Relaxed surfaces of UFeIr2 (P4/mmm)

Miller indices refer to the conventional cell with roughly a = 3.9 Å, c = 4.0 Å. A slab's termination, or an adsorbate's site, needn't be the most stable one. Unless it was free, the lattice is the bulk crystal's, which may come from another functional.

A (001) slab (6 Fe, 12 Ir and 6 U atoms, net moment 4 μB), relaxed in RPBE:
24
Lattice="4.0397 4.0397 0 -4.0397 4.0397 0 0 0 27.3822" pbc="T T F"
Ir 2.02 4.04 8.452
Ir 0 6.06 8.452
U 0.363 0.363 9.501
U -0.363 3.677 9.501
Fe 1.818 1.818 9.834
Fe -1.818 2.222 9.834
Ir 2.02 4.04 11.662
Ir 0 6.06 11.662
Ir 0 2.02 11.849
Ir -2.02 4.04 11.849
U 0 0 13.691
Fe -2.02 2.02 13.691
Fe 2.02 2.02 13.691
U 0 4.04 13.691
Ir 2.02 4.04 15.534
Ir 0 6.06 15.534
Ir 0 2.02 15.72
Ir -2.02 4.04 15.72
Fe 2.222 2.222 17.548
Fe 1.818 5.858 17.548
U 3.677 3.677 17.881
U 0.363 4.403 17.881
Ir 0 2.02 18.93
Ir -2.02 4.04 18.93

A (001) slab with O added as an adsorbate (12 Fe, 24 Ir, 1 O and 12 U atoms, net moment 4.8 μB), relaxed in RPBE with the first 28 atoms held:
49
Lattice="0 8.0794 0 -8.0794 0 0 0 0 27.3822" pbc="T T F"
Ir -2.02 0 7.202
Ir -4.04 2.02 7.202
Ir -6.06 4.04 7.202
Ir 0 6.06 7.202
U -7.716 0.363 8.251
U -0.363 3.677 8.251
U -3.677 4.403 8.251
U -4.403 7.716 8.251
Fe -6.261 1.818 8.584
Fe -1.818 2.222 8.584
Fe -2.222 5.858 8.584
Fe -5.858 6.261 8.584
Ir -2.02 0 10.412
Ir -4.04 2.02 10.412
Ir -6.06 4.04 10.412
Ir 0 6.06 10.412
Ir -6.06 0 10.599
Ir 0 2.02 10.599
Ir -2.02 4.04 10.599
Ir -4.04 6.06 10.599
U -4.04 0 12.441
U 0 0 12.441
Fe -6.06 2.02 12.441
Fe -2.02 2.02 12.441
U -4.04 4.04 12.441
U 0 4.04 12.441
Fe -6.06 6.06 12.441
Fe -2.02 6.06 12.441
Ir -4.041 2.036 14.324
Ir -1.991 8.07 14.335
Ir -6.052 0.044 14.444
Ir -8.075 1.993 14.402
Ir -2.066 4.036 14.393
Ir -6.059 4.06 14.382
Ir -8.07 6.066 14.359
Ir -4.013 6.067 14.446
Fe -5.945 6.186 16.186
Fe -5.91 2.193 16.34
Fe -1.918 6.142 16.313
Fe -2.236 1.765 16.376
U -0.059 4.004 16.372
U -3.699 0.319 16.639
U -4.485 3.683 16.753
U -0.35 7.479 16.855
O -7.252 5.449 17.532
Ir -5.932 0.128 17.885
Ir -0.063 1.766 17.868
Ir -2.252 3.921 17.921
Ir -3.959 6.13 17.894

A (001) slab with O added as an adsorbate (12 Fe, 24 Ir, 1 O and 12 U atoms, net moment 7.3 μB), relaxed in RPBE with the first 28 atoms held:
49
Lattice="0 8.0794 0 -8.0794 0 0 0 0 27.3822" pbc="T T F"
Ir -2.02 0 7.202
Ir -4.04 2.02 7.202
Ir -6.06 4.04 7.202
Ir 0 6.06 7.202
U -7.716 0.363 8.251
U -0.363 3.677 8.251
U -3.677 4.403 8.251
U -4.403 7.716 8.251
Fe -6.261 1.818 8.584
Fe -1.818 2.222 8.584
Fe -2.222 5.858 8.584
Fe -5.858 6.261 8.584
Ir -2.02 0 10.412
Ir -4.04 2.02 10.412
Ir -6.06 4.04 10.412
Ir 0 6.06 10.412
Ir -6.06 0 10.599
Ir 0 2.02 10.599
Ir -2.02 4.04 10.599
Ir -4.04 6.06 10.599
U -4.04 0 12.441
U 0 0 12.441
Fe -6.06 2.02 12.441
Fe -2.02 2.02 12.441
U -4.04 4.04 12.441
U 0 4.04 12.441
Fe -6.06 6.06 12.441
Fe -2.02 6.06 12.441
Ir -4.04 2.02 14.257
Ir -6.093 4.062 14.311
Ir 0 6.06 14.334
Ir -1.986 8.057 14.311
Ir -6.058 0.011 14.427
Ir 0 2.02 14.433
Ir -2.022 4.028 14.427
Ir -4.04 6.06 14.432
Fe -6.148 5.975 16.195
Fe -1.931 6.144 16.195
Fe -2.239 1.794 16.252
Fe -5.84 2.246 16.252
U -3.72 0.353 16.57
U -4.359 3.687 16.57
U -7.58 4.557 16.912
U -0.5 7.562 16.912
Ir 0 2.02 17.507
Ir -6.031 0.072 17.642
Ir -2.049 3.968 17.642
Ir -4.04 6.06 17.691
O 0 6.06 18.358

A (001) slab with O added as an adsorbate (12 Fe, 24 Ir, 1 O and 12 U atoms, net moment 7.9 μB), relaxed in RPBE with the first 28 atoms held:
49
Lattice="0 8.0794 0 -8.0794 0 0 0 0 27.3822" pbc="T T F"
Ir -2.02 0 7.202
Ir -4.04 2.02 7.202
Ir -6.06 4.04 7.202
Ir 0 6.06 7.202
U -7.716 0.363 8.251
U -0.363 3.677 8.251
U -3.677 4.403 8.251
U -4.403 7.716 8.251
Fe -6.261 1.818 8.584
Fe -1.818 2.222 8.584
Fe -2.222 5.858 8.584
Fe -5.858 6.261 8.584
Ir -2.02 0 10.412
Ir -4.04 2.02 10.412
Ir -6.06 4.04 10.412
Ir 0 6.06 10.412
Ir -6.06 0 10.599
Ir 0 2.02 10.599
Ir -2.02 4.04 10.599
Ir -4.04 6.06 10.599
U -4.04 0 12.441
U 0 0 12.441
Fe -6.06 2.02 12.441
Fe -2.02 2.02 12.441
U -4.04 4.04 12.441
U 0 4.04 12.441
Fe -6.06 6.06 12.441
Fe -2.02 6.06 12.441
Ir -2.028 0.027 14.277
Ir -4.013 2.012 14.277
Ir -6.061 4.032 14.281
Ir -0.007 6.058 14.281
Ir -0.002 2.031 14.484
Ir -2.009 4.038 14.484
Ir -4.045 6.056 14.462
Ir -6.063 8.075 14.462
Fe -5.832 2.189 16.238
Fe -1.85 6.287 16.238
Fe -2.124 1.915 16.348
Fe -6.306 5.813 16.253
U -4.391 3.659 16.596
U -0.381 7.728 16.596
U -3.568 0.471 16.713
U -7.719 4.4 16.756
Ir -4.081 6.134 17.544
Ir -5.986 8.039 17.544
Ir -7.829 1.809 17.818
Ir -2.231 4.29 17.818
O -0.404 3.635 18.626

A (001) slab (12 Fe, 24 Ir and 12 U atoms, net moment 5.6 μB), relaxed in RPBE with the first 28 atoms held:
48
Lattice="0 8.0794 0 -8.0794 0 0 0 0 27.3822" pbc="T T F"
Ir -2.02 0 7.202
Ir -4.04 2.02 7.202
Ir -6.06 4.04 7.202
Ir 0 6.06 7.202
U -7.716 0.363 8.251
U -0.363 3.677 8.251
U -3.677 4.403 8.251
U -4.403 7.716 8.251
Fe -6.261 1.818 8.584
Fe -1.818 2.222 8.584
Fe -2.222 5.858 8.584
Fe -5.858 6.261 8.584
Ir -2.02 0 10.412
Ir -4.04 2.02 10.412
Ir -6.06 4.04 10.412
Ir 0 6.06 10.412
Ir -6.06 0 10.599
Ir 0 2.02 10.599
Ir -2.02 4.04 10.599
Ir -4.04 6.06 10.599
U -4.04 0 12.441
U 0 0 12.441
Fe -6.06 2.02 12.441
Fe -2.02 2.02 12.441
U -4.04 4.04 12.441
U 0 4.04 12.441
Fe -6.06 6.06 12.441
Fe -2.02 6.06 12.441
Ir -4.043 2.038 14.327
Ir -1.999 8.076 14.328
Ir -6.059 0.048 14.431
Ir -0.001 1.985 14.413
Ir -2.055 4.038 14.414
Ir -6.065 4.052 14.383
Ir -8.069 6.054 14.384
Ir -3.992 6.059 14.432
Fe -5.991 6.136 16.137
U -0.005 4.035 16.342
Fe -2.262 1.779 16.41
Fe -5.903 2.192 16.363
Fe -1.855 6.212 16.361
U -3.718 0.318 16.646
U -4.468 3.684 16.743
U -0.356 7.644 16.75
Ir -4.058 6.057 17.836
Ir -6.071 8.073 17.834
Ir -0.03 1.93 17.867
Ir -2.114 4.013 17.873
